Relaxed structures from a DFT study of Si on Hf's site in HfO2 (Pca21)

They can include metastable forms and reference structures, such as a clean host or a free molecule. Learned potentials proposed many of the starting structures, and made any amorphous part.

A periodic cell (Hf47O96Si, charge +1, net moment 1 μB), relaxed in HSE06:
144
Lattice="-5.245 -10.0681 5.0615 -5.245 5.0341 -10.1229 5.245 -5.0341 -10.1229" pbc="T T T"
Hf -0.158 -1.185 -17.714
O -1.426 -4.843 -16.44
O -1.401 0.171 -16.428
O -0.708 -2.168 -15.901
Hf -2.46 -6.215 -15.178
Hf 0.144 -3.852 -15.159
Hf -2.465 -1.192 -15.154
O -3.795 -5.215 -13.903
O -1.209 -4.851 -13.898
O -3.839 -0.173 -13.907
O -1.212 0.195 -13.885
O -4.55 -7.896 -13.4
O -1.911 -7.223 -13.382
O -4.513 -2.846 -13.367
O 0.707 -2.849 -13.365
O -1.916 -2.177 -13.384
Hf -2.797 -8.903 -12.663
Hf -5.408 -6.219 -12.638
Hf -0.179 -6.225 -12.643
Hf -2.793 -3.847 -12.632
Hf 2.449 -3.836 -12.63
Hf -0.168 -1.169 -12.644
Hf -2.796 1.161 -12.621
O -4.026 -10.258 -11.4
O -1.413 -9.881 -11.388
O -4.066 -5.201 -11.377
O 1.191 -5.223 -11.36
O 3.817 -4.854 -11.378
O -1.412 -4.849 -11.366
O -4.029 -0.2 -11.364
O -1.421 0.197 -11.299
O -3.339 -7.879 -10.869
O -5.973 -7.261 -10.872
O -5.969 -2.205 -10.859
O -0.736 -2.194 -10.882
O -3.353 2.182 -10.852
O -0.716 -7.208 -10.84
O -3.299 -2.855 -10.785
O 1.875 -2.849 -10.82
Hf 0.129 -3.859 -10.17
Hf -2.446 -11.237 -10.116
Hf -5.054 -8.907 -10.107
Hf 0.178 -8.887 -10.119
Hf -2.459 -6.223 -10.103
Hf 2.779 -6.192 -10.092
Hf -5.07 -3.85 -10.092
Hf -2.391 -1.179 -10.052
Hf -5.077 1.175 -10.12
O -3.826 -10.25 -8.876
O -1.194 -9.885 -8.861
O -6.44 0.174 -8.85
O -3.822 -5.217 -8.843
O 1.405 -5.005 -8.823
O -6.439 -4.862 -8.848
O -1.197 -4.794 -8.831
O 4.052 -4.847 -8.84
O -3.764 -0.162 -8.832
O -0.998 0.014 -8.698
O -4.519 -7.88 -8.356
O -1.918 -12.234 -8.311
O 0.735 -7.832 -8.348
O -7.153 -7.218 -8.311
O -1.9 -7.19 -8.318
O 3.315 -7.182 -8.304
O -4.473 -2.82 -8.318
O -7.137 -2.192 -8.321
O -4.552 2.164 -8.305
O 0.408 -2.345 -8.22
O -1.801 -2.133 -8.12
Hf -0.155 -11.254 -7.591
Hf -2.791 -8.887 -7.585
Hf 2.457 -8.889 -7.584
Hf -5.401 -6.229 -7.563
Hf -0.171 -6.195 -7.563
Hf -8.047 -3.87 -7.621
Hf -2.797 -3.887 -7.551
Hf -5.413 -1.168 -7.567
Hf -2.806 1.206 -7.557
Hf 2.539 -3.866 -7.498
Si -0.474 -1.102 -7.305
O -4.04 -10.25 -6.375
O -9.279 -5.223 -6.375
O -1.495 0.065 -6.353
O 1.212 -10.251 -6.324
O -1.396 -9.863 -6.33
O -4.032 -5.2 -6.324
O 1.209 -5.2 -6.311
O -6.658 -4.841 -6.332
O -1.409 -4.84 -6.298
O -4.075 -0.18 -6.292
O -0.699 -12.26 -5.807
O -3.348 -7.851 -5.849
O 1.915 -7.886 -5.792
O -5.949 -7.214 -5.788
O -0.7 -7.204 -5.789
O -8.572 -2.865 -5.808
O -3.336 -2.871 -5.767
O 1.9 -2.867 -5.772
O -5.949 -2.171 -5.782
O -0.697 -2.111 -5.829
O -3.335 2.168 -5.776
Hf 0.178 -13.935 -5.076
Hf -2.437 -11.226 -5.08
Hf -7.683 -6.218 -5.082
Hf -5.091 -3.862 -5.05
Hf -5.039 -8.925 -4.998
Hf 0.179 -8.898 -5.046
Hf -2.456 -6.227 -5.042
Hf 0.152 -3.83 -5.047
Hf -2.525 -1.198 -5.006
O -3.601 -10.029 -3.979
O -1.109 -9.924 -3.78
O -9.073 -5.233 -3.817
O -3.833 -5.208 -3.792
O -6.464 -4.859 -3.796
O -1.208 -4.844 -3.778
O -3.846 -0.176 -3.756
O -1.232 0.191 -3.803
O -2.007 -12.246 -3.255
O -4.512 -7.832 -3.271
O -7.147 -7.255 -3.301
O -1.893 -7.228 -3.274
O -4.53 -2.854 -3.255
O 0.713 -2.849 -3.25
O -1.905 -2.199 -3.267
Hf -2.792 -8.901 -2.543
Hf -5.415 -6.206 -2.536
Hf -0.164 -6.206 -2.521
Hf -2.79 -3.875 -2.514
Hf -0.189 -1.176 -2.534
O -4.333 -10.287 -1.531
O -1.489 -9.943 -1.256
O -4.034 -5.241 -1.255
O -1.416 -4.865 -1.248
O -5.992 -7.255 -0.769
O -3.352 -7.957 -0.706
O -3.33 -2.847 -0.728
O -0.729 -2.169 -0.716
Hf -2.435 -11.297 0.031
Hf -5.104 -8.926 -0.047
Hf -2.459 -6.244 0.01
O -3.846 -10.261 1.169
O -3.82 -5.207 1.272
O -4.534 -7.898 1.774

A periodic cell (Hf47O96Si), relaxed in HSE06:
144
Lattice="-5.245 -10.0681 5.0615 -5.245 5.0341 -10.1229 5.245 -5.0341 -10.1229" pbc="T T T"
O -0.844 -0.153 -18.855
Si -0.331 -1.351 -17.592
O -1.501 0.153 -16.45
O -1.428 -4.852 -16.419
O -0.69 -2.143 -16.045
Hf -2.461 -6.23 -15.167
Hf 0.144 -3.838 -15.168
Hf -2.496 -1.163 -15.182
Hf -5.026 -8.945 -15.117
O -3.826 -5.209 -13.91
O -1.204 -4.852 -13.9
O -3.832 -0.178 -13.891
O -1.22 0.181 -13.933
O -4.512 -7.85 -13.385
O -1.892 -7.227 -13.396
O -4.531 -2.856 -13.364
O 0.711 -2.854 -13.377
O -1.887 -2.212 -13.443
Hf -2.767 -8.909 -12.667
Hf -5.409 -6.22 -12.652
Hf -0.188 -1.18 -12.664
Hf -0.159 -6.206 -12.638
Hf -2.783 -3.865 -12.644
Hf 2.446 -3.872 -12.614
Hf -2.797 1.192 -12.632
O -4.294 -10.372 -11.685
O -1.463 -9.932 -11.379
O -4.035 -5.247 -11.377
O 1.2 -5.222 -11.36
O -1.427 -4.87 -11.369
O -1.422 0.173 -11.396
O 3.819 -4.837 -11.283
O -4.049 -0.17 -11.349
O -5.994 -7.253 -10.888
O -0.729 -7.244 -10.859
O -3.333 -2.845 -10.859
O 1.887 -2.843 -10.857
O -0.734 -2.181 -10.86
O -3.36 -7.975 -10.843
O -5.959 -2.179 -10.837
O -3.333 2.177 -10.816
Hf -5.121 -8.983 -10.237
Hf -2.433 -11.29 -10.102
Hf 0.175 -8.891 -10.095
Hf -2.466 -6.257 -10.119
Hf -5.065 -3.856 -10.121
Hf 0.172 -3.851 -10.108
Hf -2.467 -1.151 -10.099
Hf -5.086 1.218 -10.083
Hf 2.87 -6.236 -10.014
O -3.856 -10.269 -8.97
O -3.813 -5.211 -8.856
O -6.436 -4.858 -8.865
O -1.203 0.195 -8.867
O -1.203 -9.894 -8.849
O 1.512 -5.163 -8.826
O -1.185 -4.87 -8.849
O -3.835 -0.059 -8.817
O -6.449 0.213 -8.822
O -4.539 -7.907 -8.366
O -1.916 -12.246 -8.303
O 0.743 -7.857 -8.324
O -7.167 -7.199 -8.309
O -1.903 -7.223 -8.32
O -4.52 -2.824 -8.34
O 0.683 -2.847 -8.297
O -7.148 -2.171 -8.318
O -1.927 -2.163 -8.322
O 3.39 -7.19 -8.156
O -4.612 2.454 -8.225
Hf -0.158 -11.265 -7.561
Hf -2.814 -8.906 -7.635
Hf 2.449 -8.905 -7.552
Hf -5.389 -6.235 -7.603
Hf -0.169 -6.209 -7.567
Hf -8.04 -3.861 -7.584
Hf -2.787 -3.855 -7.586
Hf -5.418 -1.173 -7.564
Hf -0.185 -1.155 -7.595
Hf 2.425 -3.814 -7.507
Hf -2.812 1.263 -7.548
O -4.034 -10.258 -6.382
O -9.286 -5.227 -6.378
O 1.2 -10.234 -6.313
O -1.417 -9.875 -6.331
O -4.029 -5.219 -6.324
O 1.156 -5.202 -6.291
O -6.638 -4.836 -6.331
O -1.43 -4.839 -6.31
O -4.066 -0.158 -6.303
O -1.436 0.208 -6.331
O -8.596 -2.82 -5.854
O -0.701 -12.258 -5.788
O -3.319 -7.899 -5.819
O 1.902 -7.892 -5.768
O -5.921 -7.232 -5.821
O -0.704 -7.204 -5.786
O -3.33 -2.835 -5.805
O 1.878 -2.836 -5.765
O -5.95 -2.177 -5.783
O -0.72 -2.15 -5.783
O -3.331 2.155 -5.733
Hf -2.429 -11.257 -5.085
Hf -5.061 -8.908 -5.079
Hf -7.649 -6.204 -5.074
Hf -2.455 -6.221 -5.052
Hf -2.47 -1.157 -5.056
Hf 0.158 -8.891 -5.043
Hf -5.053 -3.858 -5.048
Hf 0.129 -3.837 -5.029
O -8.785 -4.973 -4.004
O -3.822 -10.268 -3.821
O -1.212 -9.911 -3.792
O -3.769 -5.207 -3.777
O -6.316 -4.881 -3.776
O -1.197 -4.85 -3.767
O -3.839 -0.175 -3.78
O -1.217 0.202 -3.764
O -1.883 -12.33 -3.317
O -4.513 -7.892 -3.293
O -7.138 -7.202 -3.262
O -1.892 -7.228 -3.263
O -1.912 -2.173 -3.276
O -4.507 -2.844 -3.239
O 0.706 -2.845 -3.24
Hf -2.789 -8.901 -2.54
Hf -5.374 -6.221 -2.517
Hf -0.165 -6.209 -2.503
Hf -2.773 -3.838 -2.498
Hf -0.176 -1.168 -2.522
O -4.035 -10.246 -1.284
O -1.411 -9.885 -1.265
O -4.045 -5.196 -1.246
O -1.41 -4.851 -1.232
O -3.337 -7.876 -0.753
O -0.724 -2.205 -0.765
O -5.952 -7.234 -0.731
O -3.301 -2.85 -0.662
Hf -2.443 -11.229 0.014
Hf -5.068 -8.902 0.004
Hf -2.453 -6.214 0.022
O -3.832 -10.248 1.242
O -3.827 -5.215 1.285
O -4.525 -7.883 1.767

A periodic cell (Hf47O96Si, charge -1, net moment 1 μB), relaxed in HSE06:
144
Lattice="-5.245 -10.0681 5.0615 -5.245 5.0341 -10.1229 5.245 -5.0341 -10.1229" pbc="T T T"
Hf -0.174 -1.169 -17.717
O -1.404 -4.886 -16.441
O -1.398 0.186 -16.447
O -0.709 -2.187 -15.91
Hf -2.467 -6.224 -15.151
Hf 0.178 -3.859 -15.181
Hf -2.444 -1.171 -15.174
O -3.838 -5.215 -13.934
O -1.217 -4.823 -13.907
O -3.826 -0.181 -13.912
O -1.202 0.173 -13.919
O -4.531 -7.893 -13.392
O -4.537 -2.861 -13.378
O 0.696 -2.857 -13.371
O -1.92 -2.168 -13.366
O -1.938 -7.165 -13.324
Hf -2.781 -8.923 -12.682
Hf -5.418 -6.216 -12.662
Hf -2.802 -3.852 -12.654
Hf -0.198 -6.165 -12.629
Hf 2.441 -3.841 -12.636
Hf -0.172 -1.167 -12.643
Hf -2.786 1.189 -12.638
O -4.019 -10.262 -11.389
O -1.392 -9.853 -11.368
O -4.034 -5.224 -11.418
O 1.188 -5.202 -11.377
O 3.794 -4.858 -11.386
O -1.418 -4.837 -11.381
O -4.036 -0.188 -11.374
O -1.417 0.177 -11.38
O -5.949 -7.214 -10.87
O -3.331 -2.86 -10.85
O -3.326 -7.904 -10.83
O -0.698 -7.196 -10.849
O 1.906 -2.857 -10.832
O -5.941 -2.155 -10.811
O -0.711 -2.175 -10.83
O -3.338 2.185 -10.845
Hf -2.436 -11.234 -10.124
Hf -5.062 -8.879 -10.103
Hf 0.167 -8.892 -10.112
Hf -2.462 -6.223 -10.127
Hf 2.772 -6.218 -10.123
Hf -5.078 -3.872 -10.132
Hf 0.158 -3.853 -10.098
Hf -2.453 -1.188 -10.101
Hf -5.064 1.186 -10.118
O -3.828 -10.253 -8.851
O -3.844 -5.196 -8.923
O 1.399 -5.224 -8.852
O -6.458 -4.837 -8.89
O 4.007 -4.844 -8.858
O -6.45 0.188 -8.852
O -1.208 -9.882 -8.849
O -1.23 -4.855 -8.848
O -3.841 -0.195 -8.845
O -1.215 0.164 -8.847
O -7.147 -7.245 -8.363
O -1.924 -12.237 -8.309
O -4.537 -7.891 -8.293
O 0.721 -7.889 -8.31
O -1.905 -7.215 -8.323
O 3.327 -7.214 -8.319
O -4.536 -2.87 -8.29
O 0.7 -2.873 -8.297
O -7.151 -2.163 -8.262
O -1.926 -2.189 -8.28
O -4.542 2.16 -8.296
Hf -0.17 -11.241 -7.59
Hf -2.804 -8.879 -7.571
Hf 2.46 -8.899 -7.572
Hf -0.17 -6.207 -7.579
Hf -8.041 -3.887 -7.59
Hf -2.819 -3.933 -7.582
Hf 2.455 -3.863 -7.585
Hf -5.393 -1.17 -7.601
Hf -0.177 -1.185 -7.576
Hf -2.782 1.183 -7.586
Hf -5.416 -6.17 -7.525
O -3.832 -5.419 -6.454
O -6.797 -5.005 -6.447
O -4.036 -10.27 -6.321
O 1.209 -10.255 -6.325
O -1.404 -9.884 -6.331
O -9.352 -5.19 -6.325
O 1.239 -5.237 -6.32
O -1.349 -4.795 -6.31
O -4.012 -0.201 -6.315
O -1.397 0.206 -6.319
O -0.714 -12.245 -5.795
O 1.925 -7.905 -5.771
O -5.938 -7.231 -5.766
O -0.704 -7.199 -5.792
O -8.549 -2.867 -5.769
O 1.907 -2.856 -5.792
O -0.725 -2.161 -5.756
O -3.323 2.168 -5.769
O -3.289 -7.967 -5.712
O -3.39 -2.88 -5.7
O -5.852 -2.134 -5.651
Hf 0.147 -13.928 -5.055
Hf -2.457 -11.231 -5.061
Hf 0.159 -8.886 -5.065
Hf -2.482 -6.183 -5.064
Hf 0.182 -3.864 -5.055
Hf -5.07 -8.893 -5.035
Hf -7.681 -6.17 -5.044
Si -4.869 -3.299 -4.959
Hf -2.416 -1.13 -5.034
O -3.839 -10.277 -3.784
O -1.213 -9.889 -3.808
O -9.143 -5.246 -3.802
O -6.574 -4.857 -3.756
O -1.198 -4.852 -3.787
O -3.838 -0.174 -3.783
O -1.218 0.194 -3.794
O -3.786 -5.26 -3.737
O -4.552 -2.807 -3.374
O -1.917 -12.249 -3.264
O -7.141 -7.243 -3.255
O -1.93 -2.178 -3.252
O -4.544 -7.901 -3.229
O -1.891 -7.225 -3.22
O 0.698 -2.864 -3.237
Hf -5.419 -6.141 -2.591
Hf -2.802 -8.887 -2.532
Hf -0.17 -6.216 -2.518
Hf -2.778 -3.905 -2.537
Hf -0.179 -1.179 -2.521
O -4.035 -10.253 -1.259
O -1.403 -9.879 -1.282
O -1.418 -4.847 -1.259
O -4.037 -5.21 -1.248
O -3.362 -2.84 -0.776
O -3.308 -7.904 -0.697
O -5.944 -7.187 -0.723
O -0.724 -2.178 -0.713
Hf -2.441 -11.242 0.006
Hf -5.069 -8.867 -0.005
Hf -2.45 -6.213 0.023
O -3.843 -10.272 1.267
O -3.826 -5.211 1.274
O -4.548 -7.888 1.801

A periodic cell (Hf47O96Si, charge +1, net moment 1 μB), relaxed in DD-r2SCAN (21.2% exact exchange):
144
Lattice="-5.2256 -10.0338 5.043 -5.2256 5.0169 -10.086 5.2256 -5.0169 -10.086" pbc="T T T"
Hf -0.16 -1.176 -17.648
O -1.416 -4.819 -16.38
O -1.394 0.179 -16.368
O -0.701 -2.15 -15.829
Hf -2.455 -6.19 -15.123
Hf 0.14 -3.839 -15.103
Hf -2.459 -1.183 -15.098
O -3.792 -5.202 -13.853
O -3.835 -0.177 -13.855
O -1.216 -4.828 -13.849
O -1.217 0.202 -13.832
O -4.543 -7.876 -13.338
O -1.913 -7.191 -13.322
O -4.505 -2.842 -13.305
O 0.695 -2.847 -13.301
O -1.917 -2.162 -13.322
Hf -2.789 -8.873 -12.615
Hf -5.391 -6.194 -12.592
Hf -0.182 -6.203 -12.599
Hf -2.785 -3.835 -12.586
Hf 2.44 -3.826 -12.587
Hf -0.17 -1.162 -12.595
Hf -2.786 1.156 -12.571
O -4.007 -10.227 -11.357
O -1.403 -9.841 -11.346
O -4.046 -5.188 -11.336
O 1.194 -5.214 -11.323
O -1.402 -4.829 -11.328
O 3.809 -4.831 -11.336
O -4.009 -0.206 -11.32
O -1.412 0.199 -11.252
O -3.324 -7.858 -10.817
O -5.948 -7.226 -10.82
O -0.71 -7.174 -10.789
O 1.876 -2.847 -10.771
O -5.944 -2.189 -10.808
O -0.724 -2.181 -10.826
O -3.337 2.169 -10.799
O -3.282 -2.854 -10.731
Hf -2.441 -11.194 -10.078
Hf -5.041 -8.876 -10.07
Hf 0.173 -8.857 -10.082
Hf -2.455 -6.196 -10.066
Hf 2.767 -6.169 -10.054
Hf 0.131 -3.855 -10.144
Hf -5.056 -3.84 -10.056
Hf -5.06 1.169 -10.081
Hf -2.382 -1.179 -10.004
O -3.823 -10.22 -8.841
O -1.201 -9.843 -8.828
O -3.816 -5.199 -8.811
O 1.39 -4.995 -8.791
O -6.427 -4.838 -8.816
O -1.197 -4.764 -8.801
O 4.026 -4.822 -8.807
O -3.759 -0.162 -8.797
O -6.427 0.181 -8.818
O -0.994 0.015 -8.66
O -1.919 -12.183 -8.269
O -4.511 -7.857 -8.314
O 0.724 -7.812 -8.306
O -7.137 -7.184 -8.27
O -1.902 -7.153 -8.276
O 3.294 -7.149 -8.261
O -4.47 -2.815 -8.277
O -7.122 -2.175 -8.277
O -4.543 2.151 -8.259
O 0.449 -2.34 -8.17
O -1.8 -2.113 -8.068
Hf -0.156 -11.211 -7.563
Hf -2.783 -8.856 -7.558
Hf 2.445 -8.859 -7.557
Hf -8.019 -3.857 -7.592
Hf -5.382 -6.203 -7.536
Hf -0.172 -6.169 -7.537
Hf -2.785 -3.862 -7.525
Hf 2.523 -3.851 -7.473
Hf -5.395 -1.16 -7.539
Hf -2.797 1.2 -7.526
Si -0.481 -1.096 -7.271
O -4.02 -10.22 -6.349
O 1.212 -10.219 -6.3
O -1.387 -9.822 -6.307
O -9.24 -5.21 -6.349
O -4.012 -5.186 -6.301
O 1.207 -5.186 -6.287
O -6.628 -4.818 -6.309
O -1.4 -4.815 -6.278
O -4.055 -0.183 -6.268
O -1.484 0.072 -6.324
O -0.691 -12.209 -5.773
O 1.911 -7.863 -5.759
O -3.333 -7.83 -5.816
O -5.924 -7.182 -5.757
O -0.694 -7.17 -5.758
O -8.538 -2.861 -5.774
O -0.691 -2.1 -5.8
O -3.321 -2.868 -5.73
O 1.897 -2.864 -5.736
O -5.924 -2.155 -5.748
O -3.319 2.155 -5.742
Hf 0.173 -13.888 -5.056
Hf -2.431 -11.184 -5.063
Hf -7.659 -6.193 -5.063
Hf -5.023 -8.895 -4.978
Hf 0.174 -8.866 -5.027
Hf -2.451 -6.2 -5.026
Hf -5.075 -3.851 -5.032
Hf 0.148 -3.82 -5.024
Hf -2.52 -1.191 -4.987
O -3.599 -10.007 -3.957
O -1.116 -9.882 -3.766
O -9.05 -5.221 -3.801
O -3.829 -5.196 -3.779
O -6.451 -4.837 -3.782
O -1.215 -4.822 -3.764
O -1.238 0.197 -3.788
O -3.843 -0.181 -3.744
O -7.128 -7.224 -3.279
O -1.894 -7.196 -3.252
O -2.008 -12.195 -3.231
O -4.503 -7.812 -3.246
O -4.522 -2.852 -3.23
O 0.701 -2.847 -3.223
O -1.906 -2.183 -3.242
Hf -2.784 -8.873 -2.534
Hf -5.397 -6.182 -2.526
Hf -0.165 -6.182 -2.509
Hf -2.782 -3.863 -2.504
Hf -0.188 -1.168 -2.522
O -4.312 -10.261 -1.519
O -1.477 -9.9 -1.25
O -4.015 -5.228 -1.25
O -1.406 -4.842 -1.243
O -5.967 -7.222 -0.755
O -3.336 -7.937 -0.691
O -3.314 -2.845 -0.712
O -0.722 -2.154 -0.699
Hf -2.434 -11.252 0.029
Hf -5.089 -8.896 -0.045
Hf -2.454 -6.22 0.011
O -3.844 -10.232 1.17
O -3.817 -5.194 1.267
O -4.528 -7.877 1.78

A periodic cell (Hf47O96Si), relaxed in DD-r2SCAN (21.2% exact exchange):
144
Lattice="-5.2256 -10.0338 5.043 -5.2256 5.0169 -10.086 5.2256 -5.0169 -10.086" pbc="T T T"
O -0.855 -0.142 -18.776
Si -0.337 -1.342 -17.514
O -1.42 -4.831 -16.358
O -1.487 0.146 -16.389
O -0.687 -2.133 -15.97
Hf -5.013 -8.914 -15.057
Hf -2.457 -6.207 -15.11
Hf 0.139 -3.829 -15.109
Hf -2.491 -1.161 -15.122
O -3.824 -5.197 -13.857
O -1.228 0.187 -13.878
O -1.211 -4.831 -13.847
O -3.829 -0.183 -13.838
O -1.89 -2.196 -13.377
O -4.503 -7.83 -13.32
O -1.894 -7.196 -13.333
O -4.524 -2.854 -13.301
O 0.697 -2.852 -13.313
Hf -2.76 -8.88 -12.618
Hf -5.392 -6.196 -12.604
Hf -0.161 -6.183 -12.588
Hf -2.777 -3.854 -12.594
Hf 2.435 -3.859 -12.566
Hf -0.19 -1.173 -12.614
Hf -2.79 1.185 -12.583
O -4.269 -10.344 -11.63
O -1.413 0.178 -11.351
O -1.451 -9.89 -11.335
O -4.016 -5.235 -11.333
O 1.203 -5.213 -11.313
O -1.416 -4.847 -11.325
O -4.03 -0.174 -11.305
O 3.807 -4.815 -11.24
O -3.343 -7.956 -10.786
O -5.969 -7.222 -10.835
O -0.724 -7.212 -10.805
O -3.318 -2.842 -10.805
O 1.881 -2.84 -10.804
O -5.935 -2.165 -10.783
O -0.728 -2.165 -10.803
O -3.318 2.163 -10.762
Hf -5.105 -8.95 -10.191
Hf -2.435 -11.245 -10.069
Hf 0.168 -8.865 -10.057
Hf -2.46 -6.233 -10.079
Hf -5.051 -3.845 -10.081
Hf 0.168 -3.84 -10.067
Hf -2.462 -1.145 -10.058
Hf 2.854 -6.212 -9.977
Hf -5.072 1.214 -10.044
O -3.855 -10.241 -8.929
O -1.213 -9.853 -8.816
O -3.811 -5.199 -8.821
O 1.494 -5.153 -8.789
O -6.425 -4.835 -8.829
O -1.193 -4.848 -8.815
O -3.834 -0.064 -8.781
O -6.437 0.22 -8.788
O -1.212 0.202 -8.83
O -1.922 -12.195 -8.263
O -4.532 -7.887 -8.321
O 0.73 -7.838 -8.28
O -7.149 -7.168 -8.264
O -1.906 -7.19 -8.273
O -4.512 -2.821 -8.295
O 0.674 -2.846 -8.251
O -7.131 -2.156 -8.274
O -1.929 -2.148 -8.276
O -4.606 2.447 -8.183
O 3.368 -7.157 -8.107
Hf -2.806 -8.877 -7.602
Hf -5.374 -6.21 -7.57
Hf -8.014 -3.849 -7.554
Hf -2.78 -3.844 -7.556
Hf -0.186 -1.15 -7.564
Hf -0.163 -11.224 -7.534
Hf 2.436 -8.876 -7.523
Hf -0.171 -6.185 -7.537
Hf 2.421 -3.81 -7.48
Hf -5.401 -1.166 -7.534
Hf -2.806 1.256 -7.519
O -4.015 -10.229 -6.353
O 1.198 -10.206 -6.288
O -1.408 -9.836 -6.306
O -9.248 -5.215 -6.349
O -4.01 -5.206 -6.298
O 1.159 -5.192 -6.265
O -6.611 -4.813 -6.304
O -1.419 -4.817 -6.285
O -4.047 -0.163 -6.278
O -1.427 0.213 -6.305
O -0.697 -12.209 -5.755
O -3.305 -7.879 -5.782
O -5.897 -7.199 -5.784
O -0.698 -7.172 -5.751
O -8.562 -2.817 -5.819
O -3.314 -2.832 -5.77
O 1.897 -7.875 -5.731
O 1.879 -2.839 -5.732
O -5.925 -2.163 -5.749
O -0.713 -2.135 -5.747
O -3.318 2.141 -5.7
Hf -2.427 -11.216 -5.064
Hf -5.048 -8.878 -5.056
Hf -7.628 -6.18 -5.051
Hf 0.153 -8.863 -5.022
Hf -2.449 -6.198 -5.031
Hf -5.038 -3.846 -5.027
Hf 0.127 -3.826 -5.009
Hf -2.464 -1.151 -5.035
O -8.766 -4.964 -3.979
O -3.82 -10.24 -3.803
O -1.22 -9.871 -3.776
O -3.766 -5.194 -3.76
O -6.304 -4.858 -3.759
O -1.202 -4.828 -3.751
O -3.835 -0.18 -3.763
O -1.223 0.207 -3.748
O -1.884 -12.282 -3.294
O -4.507 -7.873 -3.265
O -1.914 -2.158 -3.25
O -7.12 -7.169 -3.235
O -1.895 -7.196 -3.237
O -4.499 -2.841 -3.212
O 0.695 -2.842 -3.216
Hf -2.782 -8.872 -2.527
Hf -5.358 -6.196 -2.506
Hf -0.168 -6.186 -2.491
Hf -2.764 -3.827 -2.487
Hf -0.178 -1.161 -2.511
O -4.016 -10.219 -1.275
O -1.403 -9.847 -1.258
O -4.026 -5.184 -1.24
O -1.4 -4.829 -1.225
O -0.721 -2.191 -0.75
O -3.323 -7.856 -0.735
O -5.929 -7.2 -0.713
O -3.287 -2.848 -0.645
Hf -2.44 -11.19 0.017
Hf -5.055 -8.872 0.006
Hf -2.449 -6.19 0.025
O -3.83 -10.22 1.241
O -3.826 -5.203 1.282
O -4.518 -7.863 1.775
